Relaxed structures: P63/mmc InGaO3(0001) on Fddd Ag2SeO4(001)

6 cells of InGaO3(0001) on 2 of Ag2SeO4(001), with [01-10] along [110]; the film is strained by +4.3% and +3.5% in the plane and −3.5% along its normal. The learned potential PET-MAD placed the film on the substrate, for up to three pairs of terminations. DFT then relaxed up to 6 Å on each side of the interface, with the rest of the substrate held and the rest of the film rigid, and the same atoms of each slab alone.

The interface (28 Ag, 18 Ga, 18 In, 110 O and 14 Se atoms), relaxed in r2SCAN+rVV10:
188
Lattice="2.9787 5.1951 0 -8.936 5.1951 0 0 0 56" pbc="T T F"
O -3.918 4.182 7.619
O 2.039 4.182 7.619
O -7.996 6.227 7.622
O -2.039 6.227 7.622
Se 0 0.008 8.518
Se -2.979 5.203 8.518
Ag -3.053 1.873 8.615
Ag 0.075 3.35 8.611
Ag -6.032 7.068 8.615
Ag -2.904 8.545 8.611
O -0.98 0.986 9.463
O -2 4.221 9.459
O -3.959 6.181 9.463
O -4.978 9.416 9.459
O -5.415 3.586 10.947
O 0.542 3.586 10.947
O -6.503 6.806 10.946
O -0.546 6.806 10.946
Ag -7.497 4.465 11.806
Ag -1.539 4.465 11.806
Ag -4.421 5.93 11.809
Ag 1.536 5.93 11.809
Se -4.469 2.599 11.885
Se 1.488 2.599 11.885
O 0.554 1.604 12.828
O -3.532 3.591 12.828
O -2.425 6.799 12.828
O -6.511 8.786 12.828
O -6.893 4.202 14.146
O -0.936 4.202 14.146
O -5.022 6.188 14.146
O 0.936 6.188 14.146
Ag 0 1.893 15.102
Ag -2.979 3.302 15.102
Se -5.957 5.195 15.102
Se 0 5.195 15.102
Ag -2.979 7.089 15.102
Ag -5.957 8.497 15.102
O -5.022 4.202 16.059
O 0.936 4.202 16.059
O -6.893 6.188 16.059
O -0.936 6.188 16.059
O -0.554 1.604 17.377
O -2.425 3.591 17.377
O -3.532 6.8 17.377
O -5.404 8.786 17.377
Se -1.489 2.598 18.334
Ag -4.468 4.491 18.334
Ag 1.489 4.491 18.334
Ag -7.447 5.899 18.334
Ag -1.489 5.899 18.334
Se -4.468 7.793 18.334
O -2.425 1.604 19.29
O -0.554 3.591 19.29
O -5.404 6.8 19.29
O -3.532 8.786 19.29
O -3.915 4.202 20.608
O 2.043 4.202 20.608
O -8 6.188 20.608
O -2.043 6.188 20.608
Se 0 0 21.564
Ag -2.979 1.893 21.564
Ag 0 3.302 21.564
Se -2.979 5.195 21.564
Ag -5.957 7.089 21.564
Ag -2.979 8.497 21.564
O -0.936 0.993 22.521
O -2.043 4.202 22.521
O -3.914 6.188 22.521
O -5.022 9.397 22.521
O -5.404 3.591 23.839
O 0.554 3.591 23.839
O -6.511 6.799 23.839
O -0.554 6.8 23.839
Ag -1.477 4.41 24.848
Ag 1.51 5.929 24.776
Se -1.538 7.745 24.766
Se -7.426 7.806 24.79
Ag -7.375 4.468 24.922
Ag -4.599 5.855 24.863
O -2.537 6.715 25.591
O 0.602 1.616 25.748
O -3.598 3.561 25.716
O -6.459 8.786 25.722
O -1.702 1.162 27.073
O -0.462 4.356 27.129
O -5.544 5.862 27.217
O -4.068 8.885 27.436
Ag -2.759 3.723 27.813
Se -0.009 5.738 27.92
Ag -3.388 6.617 27.927
O -1.16 6.885 28.015
Ag 0.094 1.963 28.103
Ag -6.361 8.838 28.129
Se -6.146 4.775 28.3
O -4.963 4.002 29.188
O -7.265 5.461 29.347
O 0.595 5.433 29.452
O 1.153 2.915 29.803
O -2.062 4.495 29.798
O -4.747 6.628 29.917
Ga -0.321 4.046 30.449
Ga -3.693 5.166 30.395
Ga -6.501 6.91 30.449
O -0.627 3.409 32.112
O -3.755 4.955 32.189
O -6.694 6.707 32.223
O 2.208 4.94 32.287
O -0.757 6.642 32.278
O -3.741 8.409 32.339
In -1.77 1.443 33.179
In -4.748 3.171 33.191
In -7.727 4.912 33.205
In 1.258 3.281 33.342
In -1.721 4.998 33.327
In -4.698 6.735 33.33
O 0.237 1.547 34.188
O -2.695 3.248 34.18
O -5.69 5.002 34.216
O 0.233 4.95 34.271
O -2.742 6.655 34.258
O -5.734 8.405 34.264
O -1.749 1.505 36.143
Ga 0.24 1.505 36.142
O -4.727 3.237 36.143
Ga -2.738 3.237 36.142
O 1.23 3.237 36.143
O -7.706 4.968 36.143
Ga -5.717 4.969 36.142
O -1.749 4.968 36.143
Ga 0.241 4.969 36.142
O -4.727 6.7 36.143
Ga -2.738 6.7 36.142
Ga -5.717 8.432 36.142
O 0.246 1.504 38.059
O -2.732 3.236 38.059
O -5.711 4.968 38.059
O 0.246 4.968 38.059
O -2.732 6.699 38.059
O -5.711 8.431 38.059
In -1.74 1.505 39.043
In -4.719 3.237 39.043
In 1.239 3.237 39.043
In -7.697 4.968 39.043
In -1.74 4.968 39.043
In -4.719 6.7 39.043
O -0.748 3.237 40.027
O -3.727 4.968 40.027
O 2.231 4.968 40.027
O -6.705 6.7 40.027
O -0.748 6.7 40.027
O -3.727 8.432 40.027
O -1.732 1.506 41.944
O -4.711 3.238 41.944
Ga -0.743 3.238 41.944
O 1.247 3.238 41.944
O -7.689 4.97 41.944
Ga -3.722 4.97 41.944
O -1.732 4.97 41.944
Ga 2.236 4.97 41.944
Ga -6.7 6.702 41.944
O -4.711 6.701 41.944
Ga -0.743 6.702 41.944
Ga -3.722 8.434 41.944
O 2.249 5 43.829
O -0.729 6.732 43.829
O -3.708 8.463 43.829
O -0.766 3.206 43.891
O -3.745 4.938 43.891
O -6.724 6.669 43.891
In -1.76 1.466 44.77
In -4.738 3.198 44.77
In -7.717 4.93 44.77
In 1.266 3.292 44.887
In -1.713 5.024 44.887
In -4.691 6.756 44.887
O 0.257 4.995 45.781
O -2.721 6.726 45.781
O -5.7 8.458 45.781
O 0.222 1.463 45.917
O -2.757 3.195 45.917
O -5.736 4.927 45.917
Ga 0.085 1.241 47.713
Ga -2.894 2.972 47.713
Ga -5.872 4.704 47.713
O -1.433 2.059 48.354
O -4.412 3.79 48.354
O -7.39 5.522 48.354

The strained slab of P63/mmc InGaO3(0001) alone (18 Ga, 18 In and 54 O atoms), relaxed in r2SCAN+rVV10:
90
Lattice="2.9787 5.1951 0 -8.936 5.1951 0 0 0 32" pbc="T T F"
O 0.924 2.667 6.714
O -2.055 4.399 6.714
O -5.033 6.13 6.714
Ga -0.588 3.494 7.346
Ga -3.567 5.225 7.346
Ga -6.546 6.957 7.346
O -0.714 3.279 9.137
O -3.693 5.011 9.137
O -6.672 6.743 9.137
O 2.228 4.946 9.265
O -0.75 6.678 9.265
O -3.729 8.409 9.265
In -1.759 1.453 10.169
In -4.737 3.185 10.169
In -7.716 4.917 10.169
In 1.269 3.281 10.282
In -1.709 5.013 10.282
In -4.688 6.744 10.282
O 0.274 1.543 11.161
O -2.704 3.274 11.161
O 0.239 4.94 11.223
O -5.683 5.006 11.161
O -2.74 6.672 11.223
O -5.719 8.403 11.223
O -1.738 1.513 13.106
Ga 0.252 1.513 13.105
O -4.716 3.244 13.106
Ga -2.727 3.245 13.105
O 1.241 3.244 13.106
O -7.695 4.976 13.106
Ga -5.706 4.976 13.105
O -1.738 4.976 13.106
Ga 0.251 4.976 13.105
O -4.716 6.708 13.106
Ga -2.727 6.708 13.105
Ga -5.706 8.44 13.105
O 0.257 1.512 15.022
O -2.721 3.244 15.022
O -5.7 4.975 15.022
O 0.257 4.975 15.022
O -2.721 6.707 15.022
O -5.7 8.439 15.022
In -1.729 1.512 16.005
In -4.708 3.244 16.005
In 1.25 3.244 16.005
In -7.686 4.976 16.005
In -1.729 4.976 16.005
In -4.708 6.708 16.005
O -0.737 3.244 16.99
O -3.716 4.976 16.99
O 2.242 4.976 16.99
O -6.694 6.708 16.99
O -0.737 6.708 16.99
O -3.716 8.439 16.99
O -1.721 1.514 18.907
O -4.7 3.245 18.907
Ga -0.732 3.246 18.907
O 1.258 3.245 18.907
O -7.678 4.977 18.907
Ga -3.711 4.978 18.907
O -1.721 4.977 18.907
Ga 2.247 4.978 18.907
Ga -6.689 6.709 18.907
O -4.7 6.709 18.907
Ga -0.732 6.709 18.907
Ga -3.711 8.441 18.907
O 2.26 5.008 20.791
O -0.718 6.739 20.791
O -3.697 8.471 20.791
O -0.755 3.214 20.854
O -3.734 4.945 20.854
O -6.713 6.677 20.854
In -1.749 1.474 21.733
In -4.727 3.205 21.733
In -7.706 4.937 21.733
In 1.277 3.3 21.85
In -1.702 5.032 21.85
In -4.681 6.763 21.85
O 0.268 5.002 22.744
O -2.71 6.734 22.744
O -5.689 8.466 22.744
O 0.233 1.471 22.879
O -2.746 3.203 22.879
O -5.725 4.934 22.879
Ga 0.096 1.248 24.676
Ga -2.883 2.98 24.676
Ga -5.862 4.712 24.676
O -1.422 2.066 25.317
O -4.401 3.798 25.317
O -7.379 5.53 25.317
